Relaxed structures from a DFT study of Si in place of Hf at the 180° domain wall on (110) in polar orthorhombic (Pca21) HfO2

They can include metastable forms and reference structures, such as a clean host or a free molecule. Learned potentials proposed many of the starting structures, and made any amorphous part.

The defect with the wall at one place (Hf71O144Si), relaxed in r2SCAN+rVV10:
216
Lattice="10.0866 0 0 5.0433 7.2485 0 -0.0003 -2.2164 32.4521" pbc="T T T"
O 2.174 2.012 0.069
O 7.218 2.012 0.072
Hf 7.608 3.925 0.717
Hf 12.65 3.924 0.719
Hf 2.36 0.145 0.839
Hf 7.404 0.144 0.839
O 4.518 2.912 1.035
O 9.562 2.913 1.033
O 6.252 5.597 1.019
O 11.295 5.596 1.019
O 8.77 5.644 1.117
O 13.813 5.644 1.118
O 3.692 0.58 2.45
O 8.735 0.58 2.45
O 6.932 3.281 2.524
O 11.976 3.28 2.524
O 1.176 0.601 2.628
O 6.22 0.601 2.629
Hf 4.981 6.064 2.745
Hf 10.024 6.065 2.746
Hf 5.007 2.303 2.897
Hf 10.05 2.303 2.896
O 4.374 4.238 3.421
O 9.417 4.238 3.42
O 6.872 5.735 3.771
O 11.915 5.734 3.77
Hf 2.478 0.443 4.315
Hf 7.521 0.443 4.315
Hf 7.536 3.937 4.439
Hf 12.579 3.937 4.439
O 3.747 2.104 4.626
O 8.79 2.104 4.625
O 6.27 2.219 4.701
O 11.313 2.218 4.7
O 9.362 6.651 4.657
O 14.405 6.651 4.657
O 3.75 4.288 6.107
O 8.793 4.288 6.107
O 1.8 -0.144 6.152
O 6.843 -0.144 6.152
O 6.271 4.402 6.183
O 11.314 4.402 6.182
Hf 5.017 2.57 6.368
Hf 10.06 2.57 6.368
Hf 5.003 6.064 6.491
Hf 10.046 6.064 6.492
O 4.355 0.772 7.038
O 9.398 0.772 7.037
O 6.899 2.269 7.389
O 11.943 2.269 7.388
Hf 7.534 4.204 7.91
Hf 12.577 4.205 7.909
Hf 2.467 0.442 8.061
Hf 7.509 0.442 8.062
O 8.749 5.906 8.18
O 13.792 5.906 8.179
O 4.417 3.226 8.285
O 9.46 3.227 8.283
O 6.221 5.925 8.357
O 11.264 5.927 8.359
O 1.217 0.862 9.691
O 6.26 0.861 9.693
O 3.741 0.91 9.79
O 8.784 0.91 9.787
O 7.05 3.593 9.774
O 12.094 3.598 9.773
Hf 9.936 6.362 9.971
Hf 14.98 6.362 9.967
Hf 5.099 2.581 10.088
Hf 10.141 2.581 10.086
O 4.71 4.493 10.736
O 9.749 4.494 10.735
O 7.883 6.085 10.874
O 12.931 6.087 10.879
Hf 2.455 0.746 11.529
Hf 7.498 0.747 11.529
Hf 7.702 4.218 11.64
Hf 12.749 4.217 11.639
O 0.497 -0.26 11.836
O 5.543 -0.259 11.842
O 3.812 2.42 11.825
O 8.854 2.421 11.824
O 6.336 2.465 11.923
O 11.382 2.469 11.913
O 6.369 4.651 13.245
O 11.418 4.658 13.238
O 3.138 0.094 13.331
O 8.168 0.113 13.343
O 8.893 4.675 13.435
O 13.937 4.679 13.439
Hf 10.134 2.888 13.542
Hf 5.086 2.89 13.551
Hf 5.064 -0.87 13.708
Hf 10.101 -0.859 13.701
O 5.698 1.065 14.24
O 10.759 1.064 14.206
O 8.269 2.546 14.595
O 3.212 2.553 14.571
Hf 7.593 4.525 15.104
Hf 12.635 4.53 15.107
Hf 2.539 0.767 15.248
Hf 7.555 0.768 15.266
O 10.819 3.47 15.438
O 6.322 6.168 15.416
O 11.368 6.18 15.429
O 3.817 -0.933 15.53
O 8.845 -0.915 15.513
O 5.789 3.435 15.463
O 11.351 1.083 16.88
O 8.278 3.972 16.917
O 13.368 3.957 16.898
O 6.295 1.051 17.004
O 3.791 1.246 17.041
O 8.817 1.24 17.059
Hf 5.048 -0.629 17.228
Hf 10.105 -0.598 17.175
Hf 5.072 2.9 17.299
Hf 10.1 2.889 17.255
O 5.763 4.845 17.81
O 10.812 4.836 17.786
O 3.215 -0.887 18.208
O 8.264 -0.884 18.247
Hf 7.568 1.046 18.784
Hf 2.554 1.057 18.752
Hf 12.652 4.537 18.826
Hf 7.605 4.582 18.835
O 11.359 2.659 18.885
O 6.335 2.728 19.021
O 10.836 -0.035 19.09
O 3.817 2.856 19.133
O 8.853 2.92 19.113
O 5.709 -0.139 19.335
O 8.393 0.603 20.548
O 11.588 4.535 20.496
O 6.458 4.942 20.531
O 3.398 0.492 20.555
O 13.986 5.064 20.639
Hf 10.142 3.194 20.748
O 9.148 5.28 20.715
Hf 5.105 3.258 20.792
Hf 10.15 -0.523 20.922
Si 4.949 -0.29 20.894
O 10.938 1.421 21.341
O 5.644 1.37 21.354
O 8.275 2.963 21.791
O 3.347 2.921 21.907
O 6.22 -0.737 22.112
Hf 7.714 4.938 22.311
Hf 12.577 4.878 22.283
Hf 7.514 1.13 22.396
Hf 2.577 1.165 22.502
O 1.285 -0.722 22.632
O 8.765 -0.561 22.741
O 3.829 -0.493 22.731
O 5.874 3.761 22.697
O 10.816 3.751 22.71
O 6.3 1.327 24.092
O 11.358 1.444 24.138
O 8.81 1.607 24.215
O 13.34 4.336 24.151
O 8.33 4.38 24.162
O 3.78 1.6 24.307
Hf 4.988 -0.264 24.429
Hf 10.08 -0.244 24.383
Hf 10.096 3.245 24.508
Hf 5.034 3.277 24.464
O 10.864 5.231 24.929
O 5.736 5.211 25.02
O 3.207 -0.542 25.484
O 8.283 -0.54 25.473
Hf 7.563 1.379 25.946
Hf 2.514 1.409 25.993
Hf 7.555 4.879 26.083
Hf 12.634 4.898 26.073
O 6.296 3.053 26.174
O 11.34 3.087 26.224
O 5.733 0.338 26.336
O 10.772 0.352 26.319
O 8.816 3.177 26.34
O 3.776 3.191 26.356
O 6.3 5.218 27.742
O 11.346 5.231 27.735
O 3.779 -1.89 27.832
O 8.827 -1.887 27.841
O 3.221 0.823 27.815
O 8.259 0.829 27.799
Hf 5.029 3.518 28.007
Hf 10.074 3.527 28.009
Hf 5.05 -0.235 28.148
Hf 10.086 -0.227 28.135
O 5.715 1.737 28.674
O 10.759 1.739 28.67
O 8.205 3.228 29.039
O 13.251 3.225 29.043
Hf 7.558 5.157 29.56
Hf 12.605 5.158 29.557
Hf 2.546 1.398 29.715
Hf 7.591 1.401 29.706
O 1.303 -0.385 29.817
O 6.35 -0.386 29.825
O 5.637 4.184 29.929
O 10.681 4.186 29.927
O 3.83 -0.367 30.017
O 8.874 -0.361 30.009
O 3.8 1.822 31.342
O 8.842 1.823 31.339
O 6.317 1.868 31.434
O 11.359 1.868 31.434
O 8.048 4.55 31.422
O 13.093 4.552 31.421
Hf 5.166 0.071 31.619
Hf 10.206 0.071 31.615
Hf 4.962 3.542 31.733
Hf 10.004 3.542 31.734
O 0.306 -1.796 32.385
O 5.35 -1.797 32.385

The defect with the wall at one place (Hf71O144Si), relaxed in r2SCAN+rVV10:
216
Lattice="10.0866 0 0 5.0433 7.2485 0 -0.0003 -2.2164 32.4521" pbc="T T T"
O 2.251 1.986 0.072
O 7.289 1.988 0.077
Hf 7.679 3.897 0.727
Hf 12.722 3.895 0.727
Hf 2.432 0.118 0.838
Hf 7.471 0.118 0.837
O 4.594 2.889 1.034
O 9.634 2.891 1.04
O 6.323 5.57 1.022
O 11.364 5.569 1.023
O 8.841 5.614 1.121
O 13.882 5.618 1.111
O 3.764 0.552 2.444
O 8.802 0.559 2.437
O 12.039 3.243 2.529
O 7.009 3.263 2.541
O 1.24 0.576 2.633
O 6.283 0.58 2.638
Hf 5.043 6.038 2.74
Hf 10.091 6.039 2.749
Hf 5.076 2.29 2.899
Hf 10.113 2.28 2.906
O 4.418 4.214 3.404
O 9.478 4.214 3.438
O 6.907 5.696 3.793
O 11.965 5.702 3.769
Hf 2.541 0.425 4.302
Hf 7.585 0.431 4.305
Hf 12.637 3.916 4.447
Hf 7.622 3.918 4.465
O 3.812 2.069 4.614
O 8.851 2.081 4.627
O 14.444 6.619 4.637
O 6.332 2.234 4.712
O 11.359 2.216 4.729
O 9.388 6.585 4.661
O 1.855 -0.127 6.116
O 6.852 -0.143 6.097
O 3.826 4.233 6.079
O 8.882 4.2 6.203
O 11.386 4.395 6.239
O 6.36 4.389 6.258
Hf 10.129 2.521 6.426
Hf 5.071 2.552 6.373
Hf 5.077 6.038 6.453
Hf 10.105 6.049 6.497
O 4.371 0.745 7.009
O 9.408 0.737 6.985
O 6.913 2.265 7.446
O 11.961 2.262 7.407
Hf 12.622 4.207 7.95
Hf 7.569 0.438 8.024
Hf 2.528 0.482 8.033
Hf 7.609 4.195 7.984
O 13.905 5.808 8.084
O 8.842 5.877 8.22
O 4.34 3.115 8.288
O 11.359 6.006 8.332
O 6.324 6.07 8.312
O 9.468 3.011 8.536
O 8.63 0.435 9.695
O 3.675 0.844 9.73
O 6.783 3.752 9.746
O 6.233 0.965 9.838
O 11.78 3.642 9.753
O 11.071 1.181 9.914
Hf 5.034 6.343 9.947
Hf 10.071 6.408 9.99
Hf 5.026 2.627 10.121
Si 10.229 2.861 10.095
O 4.239 4.571 10.541
O 9.533 4.52 10.555
O 6.901 6.112 10.99
O 11.829 6.071 11.106
O 8.953 2.413 11.311
Hf 2.418 0.839 11.509
Hf 7.642 0.78 11.482
Hf 7.662 4.279 11.595
Hf 12.599 4.316 11.7
O 3.802 2.428 11.832
O 4.258 -0.337 11.896
O 9.402 -0.347 11.909
O 6.41 2.589 11.94
O 11.343 2.659 11.926
O 8.876 4.477 13.291
O 13.904 4.595 13.337
O 6.88 0.238 13.35
O 1.802 0.283 13.36
O 6.365 4.758 13.414
O 11.396 4.75 13.506
Hf 5.095 2.906 13.582
Hf 10.187 2.885 13.628
Hf 10.123 -0.854 13.706
Hf 5.099 -0.821 13.662
O 9.355 1.133 14.129
O 4.397 1.112 14.219
O 6.893 2.61 14.672
O 11.969 2.608 14.682
Hf 7.613 4.529 15.145
Hf 12.661 4.56 15.191
Hf 2.577 0.781 15.281
Hf 7.584 0.8 15.272
O 3.836 -1.045 15.372
O 8.879 -1.011 15.423
O 1.316 -0.921 15.539
O 4.403 3.502 15.518
O 9.443 3.489 15.534
O 6.357 -0.908 15.555
O 3.832 1.12 16.941
O 8.873 1.133 16.934
O 6.349 1.263 17.04
O 11.397 1.26 17.031
O 6.917 3.979 16.997
O 11.955 3.973 17.013
Hf 5.104 -0.58 17.205
Hf 10.145 -0.572 17.207
Hf 5.09 2.923 17.333
Hf 10.126 2.916 17.347
O 4.417 4.889 17.869
O 9.461 4.887 17.873
O 1.928 -0.87 18.237
O 6.968 -0.873 18.241
Hf 2.574 1.059 18.758
Hf 7.614 1.06 18.755
Hf 12.629 4.548 18.913
Hf 7.585 4.551 18.905
O 3.786 2.765 19.016
O 8.826 2.764 19.023
O 4.495 0.086 19.128
O 9.538 0.088 19.125
O 6.302 2.79 19.208
O 11.345 2.783 19.215
O 6.333 4.973 20.537
O 11.376 4.972 20.54
O 2.084 0.451 20.62
O 7.126 0.454 20.619
O 8.859 5.018 20.633
O 13.904 5.018 20.633
Hf 4.969 3.221 20.813
Hf 10.01 3.221 20.817
Hf 5.171 -0.557 20.932
Hf 10.215 -0.556 20.932
O 4.783 1.355 21.583
O 9.826 1.354 21.583
O 7.958 2.946 21.722
O 13.002 2.946 21.719
Hf 7.568 4.859 22.368
Hf 12.612 4.858 22.369
Hf 2.729 1.079 22.489
Hf 7.772 1.078 22.489
O 3.881 -0.718 22.669
O 8.925 -0.719 22.669
O 5.614 3.846 22.683
O 10.659 3.846 22.685
O 1.362 -0.671 22.767
O 6.407 -0.671 22.768
O 6.441 1.514 24.1
O 11.484 1.514 24.1
O 8.244 4.214 24.174
O 13.287 4.213 24.174
O 3.913 1.534 24.278
O 8.956 1.534 24.279
Hf 5.152 -0.25 24.396
Hf 10.195 -0.25 24.396
Hf 5.127 3.237 24.546
Hf 10.169 3.237 24.547
O 5.759 5.171 25.07
O 10.803 5.172 25.07
O 3.261 -0.58 25.42
O 8.304 -0.581 25.42
Hf 2.612 1.376 25.965
Hf 7.655 1.376 25.965
Hf 7.64 4.87 26.089
Hf 12.683 4.87 26.089
O 5.814 0.336 26.307
O 10.857 0.336 26.307
O 6.386 3.038 26.275
O 11.429 3.038 26.276
O 3.863 3.152 26.35
O 8.906 3.152 26.351
O 3.29 0.79 27.801
O 8.333 0.789 27.801
O 6.383 5.221 27.757
O 11.426 5.221 27.757
O 8.906 5.335 27.832
O 13.949 5.335 27.832
Hf 5.117 3.504 28.018
Hf 10.16 3.504 28.018
Hf 5.13 -0.251 28.141
Hf 10.174 -0.251 28.142
O 5.779 1.706 28.687
O 10.822 1.706 28.688
O 8.277 3.202 29.038
O 13.32 3.202 29.038
Hf 7.642 5.137 29.561
Hf 12.686 5.138 29.559
Hf 2.623 1.375 29.712
Hf 7.667 1.376 29.712
O 1.384 -0.41 29.83
O 6.428 -0.41 29.829
O 5.716 4.16 29.933
O 10.76 4.159 29.935
O 3.912 -0.39 30.007
O 8.956 -0.389 30.008
O 3.873 1.795 31.341
O 8.916 1.795 31.343
O 6.392 1.843 31.437
O 11.436 1.843 31.44
O 8.126 4.526 31.424
O 13.169 4.531 31.423
Hf 5.24 0.047 31.617
Hf 10.284 0.047 31.621
Hf 5.035 3.515 31.736
Hf 10.078 3.514 31.738
O 0.384 -1.822 32.385
O 5.424 -1.822 32.386

The defect with the wall at one place (Hf71O144Si), relaxed in r2SCAN+rVV10:
216
Lattice="10.0866 0 0 5.0433 7.2485 0 -0.0003 -2.2164 32.4521" pbc="T T T"
O 2.179 2.003 0.075
O 7.223 2.002 0.075
Hf 7.612 3.915 0.723
Hf 12.655 3.915 0.722
Hf 2.365 0.136 0.843
Hf 7.408 0.136 0.844
O 4.523 2.904 1.038
O 9.566 2.904 1.038
O 6.256 5.587 1.024
O 11.299 5.587 1.024
O 8.774 5.634 1.122
O 13.817 5.634 1.123
O 3.696 0.571 2.454
O 8.739 0.571 2.455
O 6.937 3.271 2.529
O 11.98 3.271 2.529
O 1.18 0.592 2.633
O 6.223 0.592 2.633
Hf 10.028 6.055 2.75
Hf 4.985 6.056 2.751
Hf 5.011 2.295 2.901
Hf 10.054 2.295 2.9
O 4.378 4.229 3.426
O 9.421 4.229 3.425
O 6.875 5.726 3.775
O 11.919 5.726 3.775
Hf 2.482 0.435 4.318
Hf 7.525 0.434 4.319
Hf 7.539 3.928 4.445
Hf 12.584 3.928 4.444
O 3.751 2.096 4.631
O 8.794 2.096 4.63
O 6.273 2.209 4.706
O 11.317 2.21 4.705
O 9.366 6.642 4.661
O 14.408 6.641 4.662
O 3.755 4.277 6.114
O 8.797 4.279 6.112
O 1.803 -0.152 6.155
O 6.847 -0.153 6.156
O 6.275 4.393 6.188
O 11.319 4.393 6.187
Hf 5.021 2.561 6.376
Hf 10.064 2.562 6.372
Hf 5.007 6.054 6.495
Hf 10.05 6.054 6.494
O 4.359 0.763 7.042
O 9.404 0.764 7.043
O 6.909 2.261 7.389
O 11.95 2.261 7.391
Hf 7.537 4.193 7.919
Hf 12.583 4.194 7.917
Hf 2.468 0.433 8.061
Hf 7.514 0.433 8.062
O 8.751 5.898 8.181
O 13.796 5.898 8.182
O 4.426 3.219 8.295
O 9.469 3.223 8.288
O 6.225 5.913 8.362
O 11.268 5.914 8.361
O 1.213 0.853 9.688
O 6.261 0.858 9.684
O 3.744 0.904 9.792
O 8.788 0.906 9.796
O 7.063 3.579 9.787
O 12.101 3.584 9.784
Hf 9.935 6.348 9.965
Hf 4.896 6.351 9.973
Hf 5.105 2.574 10.106
Hf 10.14 2.579 10.095
O 9.746 4.487 10.748
O 4.732 4.488 10.752
O 7.888 6.07 10.881
O 12.941 6.073 10.87
Hf 2.457 0.744 11.511
Hf 7.497 0.744 11.516
Hf 7.688 4.205 11.662
Hf 12.758 4.206 11.65
O 0.526 -0.294 11.844
O 5.557 -0.264 11.822
O 8.85 2.425 11.832
O 3.826 2.416 11.851
O 11.377 2.445 11.917
O 6.334 2.464 11.938
O 11.41 4.623 13.215
O 3.125 0.107 13.309
O 8.216 0.094 13.293
O 6.351 4.593 13.339
Hf 10.132 2.895 13.55
O 8.873 4.681 13.465
O 13.934 4.681 13.459
Hf 5.084 2.863 13.613
Hf 5.053 -0.884 13.67
Hf 10.108 -0.872 13.706
O 5.719 1.049 14.207
O 10.75 1.064 14.23
O 3.201 2.569 14.55
O 8.235 2.581 14.589
Hf 12.649 4.531 15.129
Hf 2.551 0.804 15.21
Hf 7.601 0.759 15.206
Hf 7.574 4.528 15.159
O 11.355 6.116 15.305
O 10.84 3.445 15.45
O 6.332 6.193 15.435
O 3.804 -0.858 15.502
O 8.855 -0.923 15.524
O 5.707 3.347 15.697
O 6.544 0.766 16.88
O 11.5 1.175 16.915
O 13.479 3.956 16.928
O 8.39 4.065 16.918
O 8.942 1.288 17.017
Hf 5.103 -0.582 17.131
O 4.107 1.507 17.094
Hf 10.148 -0.516 17.175
Hf 10.153 2.948 17.298
Si 4.948 3.184 17.271
O 5.633 4.836 17.735
O 10.928 4.885 17.73
O 3.23 -0.816 18.171
O 8.386 -0.857 18.289
O 6.221 2.734 18.488
Hf 7.536 1.102 18.663
Hf 2.673 1.161 18.691
Hf 7.513 4.601 18.772
Hf 12.661 4.636 18.883
O 11.371 2.746 19.014
O 5.774 -0.026 19.091
O 10.918 -0.018 19.078
O 8.766 2.912 19.116
O 3.827 2.979 19.111
O 3.287 0.603 20.543
O 8.299 0.561 20.533
O 6.3 4.796 20.466
O 11.357 4.916 20.514
O 8.812 5.078 20.598
O 13.868 5.071 20.69
Hf 10.077 -0.499 20.845
Hf 4.991 3.206 20.807
Hf 10.082 3.227 20.761
Hf 5.052 -0.531 20.888
O 5.827 1.454 21.309
O 10.784 1.433 21.402
O 3.216 2.925 21.87
O 8.29 2.927 21.856
Hf 7.563 4.851 22.324
Hf 12.601 4.882 22.372
Hf 2.512 1.106 22.467
Hf 7.592 1.124 22.457
O 1.256 -0.724 22.553
O 6.299 -0.688 22.602
O 3.777 -0.588 22.727
O 8.822 -0.576 22.742
O 5.739 3.802 22.709
O 10.777 3.816 22.693
O 11.349 1.439 24.133
O 6.308 1.453 24.125
O 3.781 1.576 24.246
O 8.26 4.313 24.161
O 13.31 4.308 24.178
O 8.829 1.579 24.254
Hf 10.083 -0.259 24.387
Hf 5.042 -0.25 24.39
Hf 5.05 3.243 24.526
Hf 10.085 3.251 24.513
O 5.739 5.2 25.023
O 10.785 5.202 25.018
O 3.211 -0.554 25.456
O 8.256 -0.556 25.46
Hf 2.523 1.383 25.97
Hf 7.57 1.384 25.967
Hf 7.57 4.888 26.087
Hf 12.613 4.885 26.095
O 6.305 3.059 26.241
O 11.345 3.06 26.232
O 5.734 0.34 26.321
O 10.776 0.338 26.323
O 8.825 3.174 26.344
O 3.781 3.166 26.353
O 3.785 -1.898 27.837
O 8.828 -1.899 27.839
O 3.216 0.81 27.808
O 8.261 0.813 27.807
O 6.306 5.225 27.752
O 11.348 5.224 27.752
Hf 5.037 3.515 28.017
Hf 10.078 3.515 28.014
Hf 5.051 -0.237 28.143
Hf 10.095 -0.237 28.142
O 5.71 1.725 28.684
O 10.755 1.726 28.682
O 8.205 3.218 29.04
O 13.249 3.218 29.042
Hf 7.566 5.151 29.563
Hf 12.608 5.15 29.565
Hf 2.55 1.391 29.714
Hf 7.593 1.39 29.713
O 1.309 -0.394 29.828
O 6.352 -0.394 29.827
O 5.641 4.175 29.935
O 10.683 4.175 29.933
O 3.836 -0.374 30.015
O 8.878 -0.374 30.015
O 3.803 1.813 31.344
O 8.846 1.813 31.343
O 6.321 1.859 31.44
O 11.364 1.859 31.439
O 8.053 4.541 31.426
O 13.096 4.541 31.427
Hf 5.169 0.062 31.62
Hf 10.212 0.062 31.62
Hf 4.966 3.532 31.74
Hf 10.009 3.532 31.739
O 0.31 -1.805 32.39
O 5.354 -1.805 32.389

The defect with the wall at one place (Hf71O144Si), relaxed in r2SCAN+rVV10:
216
Lattice="10.0866 0 0 5.0433 7.2485 0 -0.0003 -2.2164 32.4521" pbc="T T T"
O 2.188 2.002 0.074
O 7.231 2.001 0.075
Hf 7.618 3.913 0.722
Hf 12.662 3.913 0.721
Hf 2.369 0.134 0.84
Hf 7.412 0.133 0.84
O 4.53 2.903 1.036
O 9.573 2.903 1.036
O 6.261 5.585 1.024
O 11.304 5.585 1.023
O 8.779 5.633 1.119
O 13.823 5.633 1.119
O 3.697 0.572 2.449
O 8.741 0.572 2.449
O 6.938 3.271 2.53
O 11.98 3.27 2.529
O 1.18 0.593 2.634
O 6.224 0.593 2.634
Hf 4.984 6.056 2.748
Hf 10.027 6.056 2.747
Hf 5.01 2.297 2.899
Hf 10.053 2.296 2.898
O 4.37 4.229 3.425
O 9.414 4.23 3.426
O 6.864 5.722 3.78
O 11.909 5.723 3.778
Hf 2.478 0.437 4.317
Hf 7.521 0.437 4.317
Hf 7.534 3.933 4.448
Hf 12.577 3.931 4.444
O 3.743 2.099 4.628
O 8.786 2.099 4.628
O 6.264 2.223 4.713
O 11.307 2.221 4.711
O 9.355 6.637 4.654
O 14.399 6.637 4.656
O 1.791 -0.142 6.139
O 6.833 -0.137 6.137
O 3.738 4.28 6.122
O 8.779 4.281 6.124
O 6.26 4.391 6.225
O 11.304 4.391 6.216
Hf 4.998 2.564 6.374
Hf 10.04 2.565 6.371
Hf 4.996 6.064 6.495
Hf 10.037 6.062 6.493
O 4.319 0.756 7.012
O 9.363 0.759 7.013
O 6.841 2.259 7.434
O 11.884 2.258 7.426
Hf 12.559 4.201 7.938
Hf 7.513 4.199 7.953
Hf 7.514 0.45 8.064
Hf 2.471 0.452 8.063
O 8.778 5.873 8.222
O 13.822 5.876 8.22
O 4.309 3.151 8.303
O 9.353 3.156 8.302
O 6.257 5.983 8.33
O 11.299 5.981 8.314
O 3.725 0.792 9.73
O 8.773 0.801 9.729
O 1.208 0.912 9.815
O 6.248 0.918 9.812
O 6.827 3.628 9.799
O 11.857 3.623 9.775
Hf 4.994 6.337 9.994
Hf 10.043 6.325 9.986
Hf 4.99 2.578 10.129
Hf 10.02 2.578 10.125
O 4.326 4.541 10.65
O 9.356 4.541 10.671
O 11.926 6.036 10.999
O 6.841 6.026 11.069
Hf 2.474 0.723 11.536
Hf 7.509 0.721 11.541
Hf 7.471 4.201 11.723
Hf 12.537 4.202 11.662
O 3.691 2.421 11.817
O 8.72 2.427 11.815
O 4.391 -0.258 11.892
O 9.436 -0.248 11.91
O 11.244 2.437 11.986
O 6.195 2.458 12.006
O 11.27 4.635 13.272
O 2 0.117 13.415
O 7.027 0.12 13.392
O 6.222 4.591 13.426
O 8.747 4.69 13.437
O 13.809 4.698 13.38
Hf 4.857 2.881 13.644
Hf 9.907 2.888 13.59
Hf 0.051 -0.882 13.712
Hf 5.065 -0.894 13.699
O 4.672 1.004 14.329
O 9.75 1.03 14.347
O 2.818 2.63 14.474
O 7.832 2.625 14.534
Hf 12.5 4.573 15.051
Hf 7.492 4.54 15.208
Hf 7.712 0.739 15.271
Hf 2.678 0.769 15.252
O 10.575 3.53 15.436
O 13.896 6.189 15.432
O 3.802 -1.026 15.458
O 6.305 -1.022 15.482
O 1.285 -1.005 15.573
O 5.341 3.384 15.646
O 6.522 1.013 16.889
O 11.507 1.228 16.867
O 13.155 3.943 16.901
O 8.988 1.225 17.04
O 4.017 1.5 17.023
O 8.219 3.913 16.967
Hf 10.144 -0.57 17.203
Hf 5.133 -0.515 17.163
Si 4.58 3.242 17.168
Hf 10.173 2.942 17.325
O 5.521 4.64 17.753
O 10.79 4.9 17.826
O 3.204 -0.825 18.113
O 8.312 -0.891 18.213
Hf 2.649 1.116 18.686
Hf 7.585 1.131 18.694
O 3.95 2.977 18.92
Hf 7.57 4.519 18.853
Hf 12.626 4.636 18.907
O 10.871 -0.014 19.04
O 5.769 0.035 19.087
O 11.462 2.751 19.054
O 8.939 2.889 19.094
O 6.483 2.75 19.25
O 8.284 0.516 20.537
O 3.272 0.557 20.521
O 11.375 4.946 20.534
O 6.325 4.982 20.508
O 8.845 5.048 20.591
O 13.902 5.039 20.637
Hf 5.114 3.224 20.741
Hf 10.136 3.218 20.786
Hf 5.08 -0.519 20.91
Hf 10.119 -0.518 20.891
O 10.806 1.408 21.403
O 5.727 1.404 21.472
O 3.22 2.911 21.773
O 8.306 2.915 21.839
Hf 7.6 4.864 22.331
Hf 12.654 4.856 22.354
Hf 2.563 1.119 22.461
Hf 7.597 1.113 22.457
O 1.297 -0.708 22.616
O 6.344 -0.726 22.633
O 3.814 -0.603 22.717
O 8.865 -0.598 22.726
O 5.778 3.805 22.681
O 10.817 3.805 22.703
O 6.349 1.451 24.146
O 11.39 1.454 24.133
O 3.822 1.571 24.227
O 8.864 1.566 24.244
O 8.287 4.3 24.163
O 13.338 4.282 24.164
Hf 5.081 -0.258 24.387
Hf 10.124 -0.255 24.386
Hf 5.092 3.239 24.512
Hf 10.119 3.241 24.52
O 5.762 5.19 25.023
O 10.805 5.19 25.033
O 3.239 -0.558 25.446
O 8.282 -0.566 25.45
Hf 2.56 1.38 25.959
Hf 7.601 1.377 25.963
Hf 7.599 4.882 26.084
Hf 12.643 4.877 26.088
O 6.337 3.054 26.241
O 11.378 3.052 26.241
O 5.76 0.334 26.321
O 10.807 0.335 26.32
O 3.816 3.157 26.34
O 8.855 3.163 26.344
O 6.331 5.222 27.749
O 3.237 0.805 27.805
O 8.282 0.803 27.807
O 11.376 5.221 27.75
O 8.853 5.345 27.833
O 13.898 5.343 27.834
Hf 5.063 3.511 28.011
Hf 10.105 3.512 28.013
Hf 5.074 -0.241 28.139
Hf 10.118 -0.241 28.138
O 5.731 1.721 28.682
O 10.772 1.721 28.683
O 8.226 3.214 29.038
O 13.269 3.214 29.036
Hf 7.585 5.148 29.559
Hf 12.63 5.148 29.559
Hf 2.568 1.387 29.709
Hf 7.611 1.386 29.71
O 1.327 -0.398 29.826
O 6.37 -0.398 29.827
O 5.659 4.172 29.932
O 10.702 4.173 29.932
O 3.853 -0.378 30.012
O 8.897 -0.379 30.012
O 3.815 1.81 31.342
O 8.858 1.809 31.343
O 6.333 1.857 31.438
O 11.377 1.858 31.437
O 8.065 4.54 31.424
O 13.108 4.54 31.425
Hf 5.182 0.06 31.617
Hf 10.226 0.061 31.617
Hf 4.976 3.53 31.735
Hf 10.019 3.53 31.735
O 0.321 -1.807 32.386
O 5.364 -1.807 32.387
